Relaxed structures from a DFT study of interstitial H near the interface of pseudomorphic Si0.75Ge0.25 on Si(001)

They can include metastable forms and reference structures, such as a clean host or a free molecule. Learned potentials proposed many of the starting structures, and made any amorphous part.

A periodic cell (Ge30HSi210, charge -1), relaxed in r2SCAN:
241
Lattice="12.174 0 0 0 12.174 0 0 0 32.9198" pbc="T T T"
Si 7.912 0.601 0.691
Si 11.56 1.853 0.697
Si 3.034 3.031 0.716
Si 6.676 4.285 0.696
Ge 10.34 5.474 0.719
Si 1.824 6.68 0.711
Si 5.465 7.922 0.71
Ge 9.116 9.134 0.716
Ge 0.626 10.307 0.692
Si 4.265 11.563 0.718
Ge 0.013 0.023 2.088
Si 3.656 1.213 2.086
Ge 7.306 2.442 2.09
Si 10.964 3.631 2.111
Si 2.402 4.849 2.068
Si 6.1 6.107 2.063
Si 9.742 7.308 2.122
Si 1.222 8.476 2.107
Si 4.852 9.735 2.089
Si 8.471 10.98 2.088
Ge 4.243 5.495 3.447
Si 7.906 6.708 3.446
Si 1.86 0.609 3.472
Si 5.464 1.796 3.468
Si 9.158 3.03 3.485
Si 0.597 4.273 3.467
Si 11.571 7.894 3.477
Si 3.032 9.128 3.463
Si 6.668 10.354 3.459
Ge 10.308 11.565 3.495
Si 3.611 7.322 4.846
Si 7.289 8.521 4.79
Si 10.968 9.709 4.834
Si 2.46 10.965 4.821
Si 6.087 12.172 4.841
Si 9.721 1.237 4.89
Ge 1.208 2.433 4.877
Ge 4.868 3.625 4.883
Ge 8.52 4.874 4.865
Si 12.164 6.078 4.858
Si 7.89 0.639 6.217
Si 1.81 6.686 6.218
Ge 5.486 7.874 6.206
Ge 9.13 9.076 6.207
Ge 0.615 10.368 6.228
Si 4.254 11.604 6.194
Si 11.528 1.825 6.275
Si 3.027 3.049 6.293
Si 6.698 4.245 6.28
Si 10.374 5.461 6.263
Si 12.165 0.028 7.649
Si 3.637 1.202 7.614
Si 7.293 2.424 7.625
Si 2.398 4.885 7.621
Si 6.071 6.045 7.641
Si 9.715 7.249 7.63
Si 1.206 8.499 7.588
Ge 4.881 9.78 7.596
Ge 8.532 10.974 7.614
Si 10.948 3.643 7.653
Si 1.819 0.641 8.998
Si 5.468 1.797 8.95
Si 9.11 3.021 9.001
Si 0.604 4.26 9.012
Si 4.219 5.49 8.963
Si 7.896 6.645 8.982
Ge 11.555 7.909 9.008
Ge 3.003 9.156 9.003
Si 6.708 10.347 9.005
Si 10.367 11.572 9.027
H 6.471 4.195 9.254
Si 5.112 3.731 10.209
Si 8.443 4.827 10.348
Ge 6.108 0.01 10.381
Si 9.737 1.214 10.372
Si 1.292 2.471 10.382
Si 0.027 6.074 10.396
Ge 3.642 7.282 10.413
Ge 7.319 8.5 10.378
Si 10.952 9.759 10.412
Si 2.376 10.997 10.375
Ge 11.607 1.805 11.738
Si 3.165 3.094 11.678
Ge 10.304 5.5 11.714
Si 7.946 0.635 11.786
Si 6.716 4.27 11.832
Si 1.81 6.668 11.803
Si 5.498 7.868 11.793
Si 9.137 9.159 11.784
Si 0.608 10.343 11.769
Ge 4.215 11.585 11.775
Si 3.605 1.279 13.12
Si 2.466 4.835 13.121
Si 9.704 7.328 13.136
Si 1.238 8.523 13.127
Si 7.328 2.446 13.16
Ge 10.964 3.666 13.168
Si 6.094 6.076 13.193
Ge 4.877 9.71 13.18
Si 8.529 10.976 13.151
Si 0.015 12.142 13.16
Si 1.842 0.58 14.504
Ge 5.465 1.823 14.526
Si 9.112 3.069 14.543
Si 0.662 4.26 14.506
Si 4.25 5.479 14.529
Si 7.914 6.716 14.536
Ge 11.552 7.946 14.51
Si 6.729 10.36 14.547
Si 10.357 11.559 14.514
Si 3.019 9.105 14.552
Ge 9.73 1.22 15.915
Ge 1.234 2.42 15.907
Si 4.873 3.681 15.917
Si 8.518 4.889 15.904
Ge 0.022 6.067 15.92
Si 3.652 7.294 15.909
Si 7.319 8.533 15.908
Si 10.947 9.773 15.921
Si 2.433 10.948 15.895
Si 6.081 12.152 15.922
Si 7.882 0.597 17.298
Si 11.569 1.829 17.312
Si 3.077 3.053 17.294
Si 6.699 4.275 17.272
Si 10.33 5.468 17.289
Si 1.858 6.703 17.306
Si 5.484 7.919 17.261
Si 9.134 9.138 17.281
Si 0.61 10.36 17.272
Si 4.251 11.552 17.271
Si 3.662 1.213 18.639
Si 7.299 2.443 18.639
Si 6.089 6.097 18.637
Si 9.741 7.307 18.64
Si 1.22 8.533 18.641
Si 4.867 9.734 18.637
Si 0.005 -0.001 18.653
Si 10.951 3.655 18.656
Si 2.445 4.868 18.657
Si 8.517 10.954 18.652
Si 1.834 0.612 20.005
Si 5.481 1.827 20.006
Si 9.124 3.041 20.008
Si 0.61 4.265 20.008
Si 4.27 5.482 20.009
Si 7.913 6.702 20.002
Si 11.568 7.915 20.001
Si 3.044 9.134 20.005
Si 6.69 10.344 20.006
Si 10.347 11.564 20.007
Si 6.089 0 21.367
Si 9.737 1.216 21.369
Si 1.218 2.437 21.366
Si 4.872 3.653 21.368
Si 8.519 4.872 21.364
Si 0.001 6.091 21.367
Si 3.652 7.307 21.367
Si 7.301 8.522 21.37
Si 10.955 9.738 21.366
Si 2.439 10.96 21.368
Si 7.913 0.605 22.73
Si 11.565 1.827 22.726
Si 3.043 3.047 22.727
Si 6.697 4.261 22.729
Si 10.347 5.479 22.724
Si 1.826 6.699 22.729
Si 5.476 7.914 22.73
Si 9.129 9.13 22.728
Si 0.609 10.35 22.725
Si 4.263 11.568 22.729
Si 12.172 0.001 24.088
Si 3.651 1.22 24.088
Si 7.304 2.433 24.088
Si 10.955 3.653 24.087
Si 2.433 4.871 24.089
Si 6.085 6.086 24.089
Si 9.738 7.303 24.088
Si 1.216 8.525 24.089
Si 4.869 9.741 24.089
Si 8.521 10.955 24.092
Si 1.824 0.612 25.448
Si 5.477 1.826 25.448
Si 9.13 3.041 25.449
Si 0.606 4.263 25.449
Si 4.259 5.478 25.449
Si 7.913 6.693 25.449
Si 11.563 7.914 25.449
Si 3.042 9.133 25.448
Si 6.694 10.347 25.451
Si 10.347 11.566 25.452
Si 6.083 -0.001 26.811
Si 9.737 1.218 26.814
Si 1.215 2.437 26.811
Si 4.867 3.651 26.809
Si 8.517 4.865 26.811
Si 12.17 6.088 26.812
Si 3.649 7.305 26.807
Si 7.304 8.519 26.81
Si 10.955 9.739 26.812
Si 2.433 10.96 26.809
Si 7.907 0.608 28.172
Si 11.564 1.829 28.174
Si 3.043 3.045 28.171
Si 6.69 4.257 28.172
Si 10.343 5.474 28.171
Si 1.825 6.698 28.169
Si 5.477 7.909 28.166
Si 9.128 9.131 28.173
Si 0.609 10.349 28.17
Si 4.256 11.567 28.173
Si 0.002 0.001 29.531
Si 3.649 1.22 29.536
Si 7.295 2.431 29.536
Si 10.953 3.653 29.54
Si 2.434 4.872 29.53
Si 6.076 6.083 29.53
Si 9.73 7.3 29.528
Si 1.218 8.524 29.531
Si 4.869 9.734 29.524
Si 8.517 10.959 29.534
Si 1.825 0.608 30.897
Si 5.471 1.826 30.905
Si 9.121 3.04 30.895
Si 0.612 4.263 30.893
Si 4.253 5.478 30.901
Si 7.899 6.695 30.887
Si 11.56 7.907 30.881
Si 3.051 9.123 30.891
Si 6.687 10.349 30.891
Si 10.348 11.572 30.889
Si 8.491 4.865 32.243
Si 0.014 6.095 32.248
Si 7.271 8.514 32.245
Si 10.949 9.734 32.224
Si 2.47 10.958 32.242
Si 9.739 1.218 32.262
Si 1.216 2.437 32.259
Si 4.853 3.652 32.269
Si 3.645 7.302 32.27
Si 6.083 12.17 32.263

A periodic cell (Ge30HSi210, charge -1), relaxed in r2SCAN:
241
Lattice="12.174 0 0 0 12.174 0 0 0 32.9198" pbc="T T T"
Si 7.902 0.598 0.686
Si 11.547 1.854 0.687
Si 3.023 3.03 0.708
Si 6.665 4.286 0.687
Ge 10.318 5.477 0.702
Si 1.811 6.673 0.696
Si 5.459 7.923 0.705
Ge 9.108 9.134 0.713
Ge 0.614 10.306 0.685
Si 4.257 11.562 0.712
Ge 12.169 0.022 2.078
Si 3.643 1.212 2.073
Ge 7.295 2.443 2.08
Si 10.937 3.637 2.087
Si 2.39 4.848 2.053
Si 6.091 6.106 2.054
Si 9.734 7.306 2.117
Si 1.207 8.462 2.085
Si 4.844 9.734 2.082
Si 8.459 10.978 2.088
Si 0.566 4.286 3.427
Ge 4.234 5.495 3.435
Si 7.895 6.709 3.438
Si 3.017 9.108 3.434
Si 1.848 0.603 3.453
Si 5.454 1.796 3.455
Si 9.145 3.03 3.476
Si 11.567 7.889 3.471
Si 6.658 10.352 3.461
Ge 10.294 11.567 3.498
Si 6.076 0.007 4.835
Ge 1.161 2.441 4.824
Si 3.602 7.317 4.842
Si 7.283 8.517 4.792
Si 10.958 9.704 4.827
Si 2.428 10.937 4.785
Si 9.703 1.244 4.893
Ge 4.864 3.623 4.872
Ge 8.521 4.878 4.855
Si 12.166 6.076 4.854
Si 4.228 11.548 6.135
Si 7.872 0.634 6.226
Si 2.969 3.088 6.22
Si 1.814 6.68 6.224
Ge 5.47 7.884 6.208
Ge 9.123 9.078 6.204
Ge 0.604 10.357 6.221
Si 11.524 1.826 6.268
Si 6.696 4.259 6.267
Si 10.375 5.466 6.254
Si 3.319 1.117 7.363
Si 12.128 0.011 7.636
Si 7.381 2.469 7.616
Si 10.988 3.66 7.636
Si 2.433 4.883 7.63
Si 6.087 6.061 7.633
Si 9.72 7.25 7.624
Si 1.199 8.494 7.58
Ge 4.867 9.784 7.61
Ge 8.52 10.971 7.617
H 4.581 1.51 8.314
Si 1.758 0.604 9.003
Si 9.172 3.05 9.013
Si 0.63 4.273 9.007
Si 4.272 5.45 8.99
Si 7.91 6.654 8.987
Ge 11.554 7.915 9.009
Ge 2.994 9.137 9.003
Si 6.705 10.352 9.005
Si 10.346 11.567 9.034
Si 5.819 1.967 9.255
Si 9.742 1.215 10.379
Si 1.266 2.46 10.364
Si 8.498 4.852 10.367
Si 0.034 6.079 10.394
Ge 3.663 7.27 10.416
Ge 7.318 8.506 10.387
Si 10.956 9.762 10.418
Si 2.386 10.981 10.381
Si 4.893 3.715 10.457
Ge 6.181 12.157 10.458
Ge 10.331 5.516 11.747
Si 8 0.624 11.84
Ge 11.606 1.798 11.754
Si 3.052 3.052 11.774
Si 6.721 4.292 11.8
Si 1.816 6.674 11.801
Si 5.504 7.875 11.804
Si 9.145 9.163 11.79
Si 0.615 10.344 11.776
Ge 4.224 11.583 11.777
Si 1.249 8.527 13.132
Si 3.624 1.245 13.163
Si 7.335 2.461 13.15
Ge 10.964 3.661 13.184
Si 2.455 4.867 13.16
Si 6.113 6.088 13.199
Si 9.707 7.343 13.155
Ge 4.892 9.714 13.194
Si 8.563 10.964 13.193
Si 0.025 12.136 13.172
Si 1.839 0.575 14.528
Ge 5.488 1.835 14.542
Si 0.655 4.259 14.531
Si 4.272 5.483 14.541
Ge 11.566 7.95 14.521
Si 10.381 11.554 14.545
Si 9.105 3.077 14.556
Si 7.925 6.72 14.557
Si 3.029 9.108 14.56
Si 6.745 10.362 14.565
Ge 9.731 1.223 15.923
Ge 1.238 2.419 15.926
Si 4.88 3.685 15.932
Si 8.523 4.893 15.92
Ge 0.028 6.074 15.937
Si 3.664 7.297 15.916
Si 7.327 8.535 15.922
Si 10.965 9.769 15.944
Si 2.442 10.943 15.911
Si 6.095 12.155 15.932
Si 7.89 0.598 17.312
Si 11.568 1.831 17.325
Si 3.083 3.055 17.308
Si 6.706 4.277 17.285
Si 10.335 5.471 17.304
Si 1.87 6.704 17.316
Si 5.491 7.921 17.272
Si 9.142 9.138 17.293
Si 0.623 10.358 17.292
Si 4.262 11.557 17.279
Si 3.667 1.213 18.649
Si 6.093 6.099 18.648
Si 4.873 9.737 18.646
Si 0.007 -0.001 18.663
Si 7.304 2.444 18.651
Si 10.955 3.657 18.668
Si 2.45 4.87 18.667
Si 9.746 7.309 18.654
Si 1.231 8.531 18.655
Si 8.522 10.954 18.665
Si 1.836 0.614 20.012
Si 5.484 1.828 20.015
Si 9.128 3.043 20.019
Si 0.614 4.267 20.017
Si 4.274 5.484 20.019
Si 7.917 6.703 20.013
Si 11.574 7.916 20.01
Si 3.053 9.136 20.016
Si 6.695 10.345 20.016
Si 10.351 11.565 20.018
Si 6.09 0 21.373
Si 9.74 1.216 21.376
Si 1.22 2.437 21.373
Si 4.873 3.653 21.375
Si 8.52 4.872 21.372
Si 0.003 6.092 21.375
Si 3.655 7.308 21.376
Si 7.304 8.521 21.376
Si 10.958 9.738 21.373
Si 2.44 10.961 21.374
Si 7.914 0.606 22.734
Si 11.567 1.828 22.733
Si 3.044 3.048 22.733
Si 6.698 4.261 22.735
Si 10.348 5.48 22.73
Si 1.828 6.7 22.735
Si 5.479 7.914 22.736
Si 9.131 9.131 22.733
Si 0.61 10.351 22.731
Si 4.263 11.57 22.734
Si 12.171 0.001 24.092
Si 3.649 1.22 24.092
Si 7.303 2.433 24.093
Si 10.954 3.654 24.092
Si 2.432 4.871 24.092
Si 6.084 6.086 24.095
Si 9.736 7.303 24.093
Si 1.214 8.525 24.092
Si 4.868 9.741 24.093
Si 8.52 10.955 24.095
Si 3.039 9.135 25.45
Si 1.822 0.612 25.45
Si 5.475 1.827 25.45
Si 9.127 3.042 25.451
Si 0.605 4.263 25.451
Si 4.256 5.479 25.451
Si 7.91 6.694 25.452
Si 11.561 7.914 25.451
Si 6.692 10.348 25.453
Si 10.345 11.566 25.453
Si 6.078 -0.001 26.81
Si 9.732 1.216 26.813
Si 1.21 2.437 26.812
Si 4.862 3.651 26.809
Si 8.513 4.865 26.811
Si 12.166 6.087 26.813
Si 3.643 7.306 26.807
Si 7.299 8.52 26.809
Si 10.95 9.739 26.812
Si 2.428 10.96 26.811
Si 7.902 0.608 28.169
Si 11.559 1.828 28.172
Si 3.038 3.045 28.171
Si 6.685 4.257 28.171
Si 10.338 5.473 28.169
Si 1.819 6.699 28.169
Si 5.47 7.911 28.164
Si 9.123 9.132 28.17
Si 0.603 10.349 28.169
Si 4.252 11.567 28.173
Si 12.169 0 29.528
Si 3.642 1.22 29.534
Si 7.287 2.43 29.533
Si 10.944 3.649 29.535
Si 2.426 4.872 29.526
Si 6.066 6.084 29.525
Si 9.723 7.299 29.523
Si 1.211 8.524 29.529
Si 4.862 9.735 29.523
Si 8.51 10.958 29.531
Si 1.817 0.608 30.893
Si 5.463 1.827 30.901
Si 9.112 3.039 30.89
Si 0.603 4.259 30.884
Si 4.245 5.479 30.896
Si 7.889 6.698 30.878
Si 11.552 7.905 30.875
Si 3.043 9.125 30.888
Si 6.681 10.349 30.887
Si 10.339 11.571 30.884
Si 8.474 4.867 32.229
Si 0.001 6.089 32.237
Si 7.263 8.514 32.239
Si 10.938 9.732 32.218
Si 2.46 10.959 32.24
Si 9.727 1.216 32.255
Si 1.205 2.436 32.253
Si 4.843 3.652 32.263
Si 3.637 7.303 32.266
Si 6.074 12.169 32.257

A periodic cell (Ge30HSi210, net moment 1 μB), relaxed in r2SCAN:
241
Lattice="12.174 0 0 0 12.174 0 0 0 32.9198" pbc="T T T"
Si 7.904 0.597 0.685
Si 11.549 1.852 0.685
Si 3.026 3.029 0.705
Si 6.668 4.285 0.685
Ge 10.322 5.477 0.699
Si 1.815 6.671 0.691
Si 5.461 7.922 0.702
Ge 9.111 9.133 0.711
Ge 0.616 10.304 0.683
Si 4.259 11.56 0.71
Ge 12.17 0.021 2.076
Si 3.645 1.21 2.072
Ge 7.297 2.442 2.078
Si 10.939 3.636 2.084
Si 2.394 4.847 2.053
Si 6.094 6.105 2.053
Si 9.737 7.304 2.115
Si 1.208 8.46 2.083
Si 4.845 9.733 2.081
Si 8.461 10.976 2.085
Si 0.568 4.286 3.426
Ge 4.238 5.492 3.436
Si 7.898 6.707 3.436
Si 3.016 9.104 3.431
Si 1.847 0.603 3.453
Si 5.455 1.794 3.452
Si 9.147 3.029 3.474
Si 11.569 7.889 3.469
Si 6.659 10.35 3.458
Ge 10.295 11.567 3.495
Si 6.076 0.005 4.833
Ge 1.161 2.442 4.822
Si 3.603 7.314 4.838
Si 7.285 8.515 4.79
Si 10.959 9.704 4.823
Si 2.427 10.933 4.778
Si 9.703 1.243 4.891
Ge 4.866 3.619 4.872
Ge 8.524 4.877 4.853
Si 12.169 6.075 4.851
Si 4.226 11.544 6.13
Si 7.873 0.634 6.227
Si 2.972 3.082 6.218
Si 1.817 6.677 6.224
Ge 5.471 7.884 6.205
Ge 9.124 9.076 6.201
Ge 0.603 10.356 6.218
Si 11.522 1.826 6.266
Si 6.698 4.258 6.266
Si 10.378 5.465 6.251
Si 3.319 1.107 7.361
Si 12.124 0.01 7.634
Si 7.384 2.469 7.617
Si 10.989 3.662 7.637
Si 2.438 4.878 7.629
Si 6.088 6.061 7.629
Si 9.722 7.25 7.62
Si 1.2 8.493 7.58
Ge 4.866 9.783 7.606
Ge 8.519 10.968 7.613
H 4.579 1.507 8.313
Si 1.755 0.602 8.999
Si 9.175 3.05 9.011
Si 0.632 4.274 9.005
Si 4.275 5.45 8.988
Si 7.911 6.655 8.983
Ge 11.554 7.914 9.007
Ge 2.995 9.135 9.001
Si 6.701 10.354 9.001
Si 10.344 11.565 9.029
Si 5.817 1.971 9.25
Si 9.745 1.214 10.377
Si 1.267 2.46 10.36
Si 8.502 4.855 10.366
Si 0.036 6.08 10.391
Ge 3.666 7.27 10.413
Ge 7.319 8.509 10.383
Si 10.956 9.762 10.415
Si 2.387 10.981 10.376
Si 4.897 3.717 10.457
Ge 6.18 12.161 10.454
Ge 10.335 5.516 11.746
Si 8.001 0.622 11.838
Ge 11.608 1.798 11.752
Si 3.055 3.052 11.77
Si 6.724 4.296 11.802
Si 1.818 6.675 11.799
Si 5.506 7.878 11.801
Si 9.146 9.163 11.788
Si 0.615 10.344 11.773
Ge 4.224 11.586 11.772
Si 7.337 2.461 13.146
Si 1.25 8.528 13.13
Si 3.626 1.246 13.161
Ge 10.967 3.661 13.182
Si 2.457 4.868 13.157
Si 6.118 6.092 13.196
Si 9.71 7.344 13.152
Ge 4.891 9.717 13.189
Si 8.564 10.963 13.19
Si 0.026 12.137 13.17
Si 1.84 0.577 14.526
Ge 5.49 1.836 14.538
Si 0.657 4.26 14.529
Si 4.274 5.483 14.536
Ge 11.567 7.951 14.519
Si 10.382 11.554 14.543
Si 9.108 3.077 14.552
Si 7.927 6.722 14.555
Si 3.03 9.11 14.557
Si 6.744 10.363 14.561
Ge 9.733 1.224 15.92
Ge 1.24 2.421 15.924
Si 4.882 3.686 15.929
Si 8.525 4.894 15.918
Ge 0.029 6.075 15.934
Si 3.667 7.299 15.913
Si 7.328 8.537 15.922
Si 10.967 9.77 15.942
Si 2.444 10.944 15.909
Si 6.097 12.157 15.93
Si 7.892 0.599 17.309
Si 11.569 1.832 17.321
Si 3.085 3.056 17.304
Si 6.707 4.278 17.284
Si 10.337 5.471 17.301
Si 1.872 6.705 17.312
Si 5.493 7.922 17.271
Si 9.144 9.14 17.292
Si 0.625 10.358 17.289
Si 4.263 11.558 17.277
Si 3.669 1.215 18.646
Si 7.306 2.445 18.648
Si 6.095 6.1 18.646
Si 4.876 9.738 18.644
Si 0.009 0.001 18.66
Si 10.957 3.657 18.666
Si 2.452 4.871 18.664
Si 9.748 7.31 18.65
Si 1.234 8.531 18.652
Si 8.525 10.956 18.662
Si 1.839 0.615 20.01
Si 5.487 1.828 20.013
Si 9.13 3.043 20.016
Si 0.616 4.267 20.014
Si 4.276 5.484 20.017
Si 7.919 6.704 20.009
Si 11.577 7.916 20.007
Si 3.055 9.137 20.014
Si 6.697 10.346 20.013
Si 10.354 11.566 20.015
Si 6.093 0.001 21.371
Si 9.742 1.217 21.374
Si 1.223 2.438 21.37
Si 4.876 3.654 21.373
Si 8.523 4.874 21.37
Si 0.006 6.092 21.372
Si 3.658 7.309 21.374
Si 7.306 8.523 21.374
Si 10.961 9.739 21.371
Si 2.443 10.962 21.372
Si 7.917 0.606 22.732
Si 11.569 1.829 22.73
Si 3.047 3.048 22.73
Si 6.7 4.262 22.732
Si 10.351 5.481 22.728
Si 1.83 6.7 22.732
Si 5.482 7.914 22.734
Si 9.134 9.131 22.731
Si 0.613 10.351 22.728
Si 4.266 11.57 22.732
Si 0 0.002 24.09
Si 3.652 1.221 24.09
Si 7.306 2.433 24.09
Si 10.957 3.654 24.089
Si 2.435 4.872 24.09
Si 6.087 6.087 24.092
Si 9.74 7.304 24.09
Si 1.217 8.525 24.09
Si 4.871 9.742 24.09
Si 8.523 10.955 24.093
Si 1.825 0.612 25.448
Si 5.478 1.827 25.448
Si 9.131 3.042 25.449
Si 0.608 4.263 25.449
Si 4.26 5.479 25.449
Si 7.914 6.694 25.449
Si 11.564 7.914 25.449
Si 3.043 9.134 25.448
Si 6.695 10.347 25.45
Si 10.348 11.566 25.451
Si 6.081 -0.001 26.808
Si 9.736 1.216 26.811
Si 1.214 2.437 26.81
Si 4.866 3.651 26.807
Si 8.516 4.865 26.809
Si 12.169 6.087 26.81
Si 3.647 7.306 26.805
Si 7.303 8.52 26.807
Si 10.954 9.739 26.81
Si 2.432 10.96 26.808
Si 7.905 0.608 28.168
Si 11.562 1.827 28.17
Si 3.041 3.045 28.168
Si 6.688 4.257 28.168
Si 10.341 5.473 28.167
Si 1.823 6.698 28.166
Si 5.473 7.911 28.161
Si 9.126 9.131 28.168
Si 0.607 10.349 28.167
Si 4.255 11.567 28.17
Si 12.172 -0.001 29.526
Si 3.645 1.219 29.532
Si 7.291 2.429 29.53
Si 10.947 3.649 29.532
Si 2.429 4.871 29.525
Si 6.07 6.084 29.522
Si 9.726 7.299 29.522
Si 1.214 8.523 29.527
Si 4.866 9.735 29.521
Si 8.513 10.957 29.529
Si 1.82 0.607 30.891
Si 5.466 1.825 30.899
Si 9.115 3.038 30.888
Si 0.605 4.258 30.883
Si 4.248 5.478 30.894
Si 7.892 6.697 30.876
Si 11.555 7.905 30.873
Si 3.046 9.124 30.885
Si 6.684 10.348 30.886
Si 10.343 11.57 30.881
Si 8.477 4.866 32.227
Si 0.004 6.088 32.234
Si 7.267 8.513 32.239
Si 10.941 9.732 32.216
Si 2.462 10.957 32.237
Si 9.73 1.215 32.253
Si 1.208 2.435 32.251
Si 4.846 3.651 32.26
Si 3.64 7.302 32.261
Si 6.077 12.169 32.256
